Relaxed surfaces of LaSnO (P4/nmm)

Miller indices refer to the conventional cell with roughly a = 4.1 Å, c = 8.4 Å. A slab's termination, or an adsorbate's site, needn't be the most stable one. Unless it was free, the lattice is the bulk crystal's, which may come from another functional.

A (102) slab with O added as an adsorbate (La12O13Sn12), relaxed in RPBE with the first 20 atoms held:
37
Lattice="8.3139 0 0 0 11.8843 0 0 0 23.066" pbc="T T F"
O 3.118 11.074 6.662
O 7.275 11.074 6.662
La 3.118 8.841 7.273
La 7.275 8.841 7.273
La 1.039 0.08 7.418
La 5.196 0.08 7.418
Sn 3.118 3.098 7.441
Sn 7.275 3.098 7.441
Sn 1.039 5.221 7.376
Sn 5.196 5.221 7.376
O 1.039 9.615 7.982
O 5.196 9.615 7.982
O 3.118 8.249 9.54
O 7.275 8.249 9.54
Sn 1.039 2.735 9.96
Sn 5.196 2.735 9.96
La 3.118 5.939 10.187
La 7.275 5.939 10.187
La 1.039 9.106 10.379
La 5.196 9.106 10.379
Sn 3.118 0.194 10.603
Sn 7.275 0.282 10.59
O 1.003 6.883 11.076
O 5.232 6.883 11.076
O 7.275 5.131 12.341
O 3.118 5.399 12.529
Sn 1.159 0.316 13.03
Sn 5.077 0.316 13.03
Sn 7.275 10.237 13.047
Sn 3.118 10.016 13.111
La 7.275 3.072 13.347
La 3.118 3.292 13.292
La 0.804 6.251 13.467
La 5.432 6.251 13.467
O 0.993 3.969 14.062
O 5.243 3.969 14.062
O 7.275 6.971 14.419

A (102) slab with O added as an adsorbate (La12O13Sn12), relaxed in RPBE with the first 20 atoms held:
37
Lattice="8.3139 0 0 0 11.8843 0 0 0 23.066" pbc="T T F"
O 3.118 11.074 6.662
O 7.275 11.074 6.662
La 3.118 8.841 7.273
La 7.275 8.841 7.273
La 1.039 0.08 7.418
La 5.196 0.08 7.418
Sn 3.118 3.098 7.441
Sn 7.275 3.098 7.441
Sn 1.039 5.221 7.376
Sn 5.196 5.221 7.376
O 1.039 9.615 7.982
O 5.196 9.615 7.982
O 3.118 8.249 9.54
O 7.275 8.249 9.54
Sn 1.039 2.735 9.96
Sn 5.196 2.735 9.96
La 3.118 5.939 10.187
La 7.275 5.939 10.187
La 1.039 9.106 10.379
La 5.196 9.106 10.379
Sn 3.077 0.346 10.386
Sn 7.049 0.241 10.751
O 1.07 6.837 11.057
O 5.161 6.892 11.129
O 3.112 5.184 12.399
O 7.247 5.387 12.559
Sn 0.983 0.237 12.757
Sn 4.611 11.624 12.931
La 3.078 3.008 13.203
La 7.258 3.179 13.201
La 1.162 6.213 13.363
La 5.013 6.177 13.397
Sn 7.833 9.684 13.487
O 1.037 3.913 13.967
O 5.141 3.891 13.97
O 3.103 7.416 14.127
Sn 2.563 9.488 14.389

A (102) slab with CO added as an adsorbate (CLa12O13Sn12), relaxed in RPBE with the first 20 atoms held:
38
Lattice="8.3139 0 0 0 11.8843 0 0 0 23.066" pbc="T T F"
O 3.118 11.074 6.662
O 7.275 11.074 6.662
La 3.118 8.841 7.273
La 7.275 8.841 7.273
La 1.039 0.08 7.418
La 5.196 0.08 7.418
Sn 3.118 3.098 7.441
Sn 7.275 3.098 7.441
Sn 1.039 5.221 7.376
Sn 5.196 5.221 7.376
O 1.039 9.615 7.982
O 5.196 9.615 7.982
O 3.118 8.249 9.54
O 7.275 8.249 9.54
Sn 1.039 2.735 9.96
Sn 5.196 2.735 9.96
La 3.118 5.939 10.187
La 7.275 5.939 10.187
La 1.039 9.106 10.379
La 5.196 9.106 10.379
Sn 3.112 0.173 10.886
Sn 7.282 0.174 10.886
O 1.039 6.821 11.108
O 5.196 6.828 11.096
O 3.11 5.407 12.593
O 7.283 5.408 12.593
La 3.121 3.078 13.182
La 7.272 3.078 13.182
Sn 3.12 9.795 13.212
Sn 7.273 9.795 13.21
Sn 1.039 0.031 13.348
Sn 5.197 0.033 13.321
La 1.039 6.188 13.324
La 5.197 6.206 13.342
O 1.039 3.947 13.926
O 5.196 3.929 13.914
C 5.213 7.998 15.621
O 5.218 8.548 16.634
